Relaxed structures: R-3c Al2O3(0001) on P-3m1 TiS2(0001)

4 cells of Al2O3(0001) on 7 of TiS2(0001), with [2-1-10] along [5-4-10]; the film is strained by −5.0% and −5.0% in the plane and +2.6% along its normal. The learned potential PET-MAD placed the film on the substrate, for up to three pairs of terminations. DFT then relaxed up to 6 Å on each side of the interface, with the rest of the substrate held and the rest of the film rigid, and the same atoms of each slab alone.

The interface (64 Al, 96 O, 56 S and 28 Ti atoms), relaxed in r2SCAN+rVV10:
244
Lattice="-1.7061 8.8651 0 -6.8243 -5.9101 0 0 0 51.84" pbc="T T F"
S -6.826 -1.976 6.567
S -3.414 -1.976 6.567
S -5.12 0.979 6.567
S -1.708 0.979 6.567
S -6.826 3.934 6.567
S -3.414 3.934 6.567
S -1.708 6.889 6.567
Ti -5.123 -2.968 7.979
Ti -6.829 -0.013 7.979
Ti -3.417 -0.013 7.979
Ti -5.123 2.942 7.979
Ti -1.711 2.942 7.979
Ti -3.417 5.897 7.979
Ti -1.711 8.852 7.979
S -6.826 -3.945 9.383
S -5.12 -0.99 9.383
S -1.708 -0.99 9.383
S -6.826 1.965 9.383
S -3.414 1.965 9.383
S -5.12 4.92 9.383
S -1.708 4.92 9.383
S -6.824 -1.97 12.293
S -3.412 -1.97 12.293
S -5.118 0.985 12.293
S -1.706 0.985 12.293
S -6.824 3.94 12.293
S -3.412 3.94 12.293
S -1.706 6.895 12.293
Ti -5.118 -2.955 13.7
Ti -6.824 0 13.7
Ti -3.412 0 13.7
Ti 0 0 13.7
Ti -5.118 2.955 13.7
Ti -1.706 2.955 13.7
Ti -3.412 5.91 13.7
S -6.824 -3.94 15.106
S -5.118 -0.985 15.106
S -1.706 -0.985 15.106
S -6.824 1.97 15.106
S -3.412 1.97 15.106
S -5.118 4.925 15.106
S -1.706 4.925 15.106
S -6.824 -1.97 18.017
S -3.412 -1.97 18.017
S -5.118 0.985 18.017
S -1.706 0.985 18.017
S -6.824 3.94 18.017
S -3.412 3.94 18.017
S -1.706 6.895 18.017
Ti -5.118 -2.955 19.424
Ti -6.824 0 19.424
Ti -3.412 0 19.424
Ti 0 0 19.424
Ti -5.118 2.955 19.424
Ti -1.706 2.955 19.424
Ti -3.412 5.91 19.424
S -6.824 -3.94 20.83
S -5.118 -0.985 20.83
S -1.706 -0.985 20.83
S -6.824 1.97 20.83
S -3.412 1.97 20.83
S -5.118 4.925 20.83
S -1.706 4.925 20.83
S -6.813 -1.995 23.726
S -3.412 -1.996 23.728
S -5.14 0.982 23.73
S -1.696 0.989 23.728
S -3.439 3.929 23.73
S -1.705 6.907 23.729
S -6.83 3.932 23.796
Ti -5.108 -2.935 25.141
Ti -6.835 -0.058 25.12
Ti -3.414 -0.016 25.104
Ti -0.037 -0.019 25.137
Ti -5.1 2.909 25.139
Ti -1.746 2.965 25.121
Ti -3.378 5.912 25.125
S -5.108 -0.996 26.544
S -1.72 -0.993 26.546
S -3.413 1.937 26.543
S -1.705 4.906 26.534
S -6.835 -3.895 26.579
S -6.876 1.914 26.579
S -5.062 4.887 26.58
Al -6.825 -3.032 28.926
Al -7.642 1.48 28.927
Al -4.317 4.426 28.927
Al -3.418 -0.028 28.995
O -5.616 -1.973 29.438
O -3.155 -1.619 29.427
O -7.419 -0.113 29.421
O -4.928 0.541 29.428
O -2.171 0.996 29.428
O -4.005 2.849 29.436
O -1.492 3.481 29.423
O -3.049 5.415 29.423
O -2.34 7.908 29.437
O -6.555 -4.577 29.509
O -6.44 2.487 29.511
O -5.79 4.965 29.51
Al -5.987 -0.517 30.383
Al -2.558 2.444 30.383
Al -3.413 6.859 30.383
Al -6.829 3.914 30.458
Al -4.28 -2.488 30.639
Al -0.854 0.455 30.638
Al -5.116 1.95 30.638
Al -1.71 4.897 30.595
O -5.371 -3.556 31.694
O -7.054 -1.436 31.651
O -4.642 -0.99 31.651
O -1.967 -0.61 31.651
O -6.225 0.865 31.664
O -3.634 1.517 31.651
O -1.235 1.959 31.663
O -7.91 2.996 31.692
O -5.491 3.432 31.692
O -2.813 3.827 31.652
O -4.489 5.957 31.663
O -2.081 6.389 31.651
Al -6.833 -2.981 32.564
Al -3.415 -0.028 32.564
Al -7.678 1.444 32.564
Al -4.264 4.409 32.564
Al -5.975 -0.521 32.98
Al -2.563 2.436 32.98
Al -6.827 3.913 33.004
Al -3.415 6.868 32.98
O -6.564 -4.355 33.885
O -5.771 -2.068 33.884
O -3.152 -1.4 33.885
O -7.417 0.078 33.885
O -4.736 0.43 33.886
O -2.359 0.887 33.884
O -6.625 2.365 33.884
O -4.005 3.033 33.885
O -1.324 3.385 33.886
O -5.589 4.863 33.886
O -3.212 5.32 33.884
O -2.177 7.818 33.886
Al -4.269 -2.489 34.784
Al -0.857 0.466 34.784
Al -5.122 1.943 34.784
Al -1.71 4.898 34.784
Al -6.828 -2.982 35.2
Al -3.415 -0.027 35.2
Al -7.681 1.451 35.2
Al -4.269 4.406 35.2
O -5.325 -3.404 36.1
O -7.213 -1.47 36.099
O -4.532 -1.117 36.099
O -1.913 -0.449 36.1
O -6.178 1.029 36.1
O -3.801 1.485 36.099
O -1.12 1.838 36.099
O -8.066 2.963 36.099
O -5.385 3.315 36.099
O -2.766 3.984 36.1
O -4.654 5.918 36.099
O -1.973 6.27 36.099
Al -5.974 -0.519 36.998
Al -2.562 2.436 36.998
Al -6.827 3.913 36.998
Al -3.415 6.868 36.998
Al -4.268 -2.489 37.416
Al -0.856 0.466 37.416
Al -5.121 1.943 37.416
Al -1.709 4.898 37.416
O -6.442 -4.495 38.315
O -5.711 -1.892 38.314
O -3.03 -1.54 38.315
O -7.295 -0.062 38.315
O -4.918 0.395 38.313
O -2.299 1.063 38.314
O -6.564 2.54 38.314
O -3.883 2.893 38.315
O -1.506 3.35 38.313
O -5.771 4.827 38.313
O -3.152 5.495 38.314
O -2.359 7.782 38.313
Al -6.828 -2.982 39.213
Al -3.416 -0.027 39.213
Al -7.681 1.451 39.213
Al -4.269 4.406 39.213
Al -5.975 -0.519 39.629
Al -2.562 2.436 39.629
Al -6.828 3.913 39.629
Al -3.415 6.868 39.629
O -5.507 -3.44 40.529
O -7.091 -1.61 40.528
O -4.472 -0.941 40.529
O -2.095 -0.485 40.529
O -6.36 0.993 40.529
O -3.679 1.345 40.528
O -1.06 2.014 40.529
O -7.944 2.823 40.528
O -5.325 3.491 40.529
O -2.948 3.948 40.529
O -4.532 5.778 40.528
O -1.913 6.446 40.529
Al -4.268 -2.49 41.431
Al -0.856 0.465 41.431
Al -5.121 1.943 41.431
Al -1.709 4.898 41.431
Al -6.827 -2.982 41.839
Al -3.415 -0.027 41.839
Al -7.68 1.45 41.839
Al -4.268 4.405 41.839
O -6.603 -4.524 42.748
O -5.605 -2.018 42.749
O -3.191 -1.568 42.748
O -7.456 -0.091 42.748
O -4.862 0.549 42.749
O -2.193 0.937 42.749
O -6.458 2.415 42.749
O -4.044 2.864 42.748
O -1.45 3.503 42.749
O -5.715 4.981 42.749
O -3.046 5.37 42.749
O -2.303 7.936 42.749
Al -5.975 -0.52 43.778
Al -2.563 2.435 43.778
Al -6.828 3.913 43.778
Al -3.416 6.868 43.778
Al -4.269 -2.49 44.001
Al -0.856 0.465 44.001
Al -5.122 1.943 44.001
Al -1.709 4.898 44.001
O -5.302 -3.549 44.969
O -7.099 -1.378 44.968
O -4.668 -1.065 44.969
O -1.89 -0.594 44.969
O -6.155 0.883 44.969
O -3.687 1.577 44.968
O -1.256 1.89 44.969
O -7.952 3.054 44.968
O -5.521 3.368 44.969
O -2.743 3.838 44.969
O -4.54 6.009 44.968
O -2.109 6.322 44.969
Al -6.828 -2.982 45.276
Al -3.415 -0.027 45.276
Al -7.681 1.45 45.276
Al -4.268 4.405 45.276

The strained slab of R-3c Al2O3(0001) alone (64 Al and 96 O atoms), relaxed in r2SCAN+rVV10:
160
Lattice="-1.7061 8.8651 0 -6.8243 -5.9101 0 0 0 30.24" pbc="T T F"
Al -6.829 -2.984 7.062
Al -3.417 -0.029 7.062
Al -7.682 1.449 7.062
Al -4.27 4.404 7.062
O -6.555 -4.588 7.354
O -5.577 -1.944 7.354
O -3.143 -1.633 7.354
O -7.408 -0.156 7.354
O -4.944 0.537 7.354
O -2.165 1.011 7.354
O -6.43 2.488 7.354
O -3.996 2.799 7.354
O -1.531 3.492 7.354
O -5.797 4.969 7.354
O -3.018 5.443 7.354
O -2.384 7.924 7.354
Al -5.976 -0.521 8.322
Al -2.564 2.434 8.322
Al -6.829 3.911 8.322
Al -3.417 6.867 8.322
Al -4.27 -2.491 8.547
Al -0.858 0.464 8.547
Al -5.123 1.941 8.547
Al -1.711 4.896 8.547
O -5.383 -3.56 9.574
O -7.053 -1.443 9.574
O -4.639 -0.993 9.574
O -1.971 -0.605 9.574
O -6.237 0.872 9.574
O -3.64 1.512 9.574
O -1.227 1.963 9.574
O -7.906 2.99 9.574
O -5.493 3.44 9.574
O -2.824 3.827 9.574
O -4.493 5.945 9.574
O -2.08 6.395 9.574
Al -6.829 -2.984 10.488
Al -3.417 -0.029 10.488
Al -7.682 1.449 10.488
Al -4.27 4.404 10.488
Al -5.976 -0.521 10.899
Al -2.564 2.434 10.899
Al -6.829 3.912 10.899
Al -3.417 6.867 10.899
O -6.565 -4.356 11.799
O -5.773 -2.069 11.798
O -3.153 -1.401 11.799
O -7.418 0.077 11.799
O -4.737 0.429 11.799
O -2.361 0.886 11.798
O -6.626 2.363 11.798
O -4.006 3.032 11.799
O -1.325 3.384 11.799
O -5.59 4.862 11.799
O -3.213 5.318 11.798
O -2.178 7.817 11.799
Al -4.27 -2.491 12.698
Al -0.858 0.464 12.698
Al -5.123 1.942 12.698
Al -1.711 4.897 12.698
Al -6.829 -2.983 13.114
Al -3.417 -0.028 13.114
Al -7.682 1.449 13.114
Al -4.27 4.404 13.114
O -5.326 -3.405 14.013
O -7.214 -1.471 14.013
O -4.533 -1.119 14.013
O -1.914 -0.45 14.013
O -6.179 1.028 14.013
O -3.802 1.484 14.013
O -1.121 1.836 14.013
O -8.067 2.962 14.013
O -5.386 3.314 14.013
O -2.767 3.983 14.013
O -4.655 5.917 14.013
O -1.974 6.269 14.013
Al -5.976 -0.521 14.912
Al -2.563 2.434 14.912
Al -6.829 3.912 14.912
Al -3.416 6.867 14.912
Al -4.27 -2.491 15.329
Al -0.857 0.464 15.329
Al -5.123 1.942 15.329
Al -1.71 4.897 15.329
O -6.443 -4.496 16.228
O -5.712 -1.894 16.228
O -3.031 -1.541 16.228
O -7.296 -0.063 16.228
O -4.92 0.393 16.227
O -2.3 1.062 16.228
O -6.565 2.539 16.228
O -3.884 2.892 16.228
O -1.507 3.348 16.227
O -5.773 4.826 16.227
O -3.153 5.494 16.228
O -2.361 7.781 16.227
Al -6.829 -2.983 17.127
Al -3.417 -0.028 17.127
Al -7.682 1.449 17.127
Al -4.27 4.404 17.127
Al -5.976 -0.521 17.543
Al -2.564 2.434 17.543
Al -6.829 3.912 17.543
Al -3.417 6.867 17.543
O -5.508 -3.441 18.442
O -7.092 -1.611 18.442
O -4.473 -0.942 18.443
O -2.096 -0.486 18.442
O -6.361 0.992 18.442
O -3.68 1.344 18.442
O -1.061 2.013 18.443
O -7.945 2.821 18.442
O -5.326 3.49 18.443
O -2.949 3.947 18.442
O -4.533 5.776 18.442
O -1.914 6.445 18.443
Al -4.269 -2.491 19.344
Al -0.857 0.464 19.344
Al -5.122 1.942 19.344
Al -1.71 4.897 19.344
Al -6.829 -2.983 19.753
Al -3.416 -0.028 19.753
Al -7.682 1.449 19.753
Al -4.269 4.404 19.753
O -6.604 -4.525 20.662
O -5.606 -2.019 20.663
O -3.192 -1.57 20.662
O -7.457 -0.092 20.662
O -4.863 0.547 20.663
O -2.194 0.936 20.663
O -6.46 2.413 20.663
O -4.045 2.863 20.662
O -1.451 3.502 20.663
O -5.716 4.98 20.663
O -3.047 5.369 20.663
O -2.304 7.935 20.663
Al -5.976 -0.521 21.692
Al -2.564 2.434 21.692
Al -6.829 3.912 21.692
Al -3.417 6.867 21.692
Al -4.27 -2.491 21.915
Al -0.858 0.464 21.915
Al -5.123 1.942 21.915
Al -1.711 4.896 21.915
O -5.304 -3.55 22.883
O -7.1 -1.379 22.882
O -4.669 -1.066 22.883
O -1.891 -0.595 22.883
O -6.157 0.882 22.883
O -3.688 1.575 22.882
O -1.257 1.889 22.883
O -7.953 3.053 22.882
O -5.522 3.366 22.883
O -2.744 3.837 22.883
O -4.541 6.008 22.882
O -2.11 6.321 22.883
Al -6.829 -2.983 23.19
Al -3.417 -0.028 23.19
Al -7.682 1.449 23.19
Al -4.27 4.404 23.19
